Relaxed crystal structures

VN (P63/mmc), relaxed in r2SCAN:
{"group": "P6_3/mmc", "cell": {"a": 2.744, "c": 10.38}, "sites": [["V", "4f", "1/3", "2/3", 0.124], ["N", "2a", 0, 0, 0], ["N", "2b", 0, 0, 0.25]]}
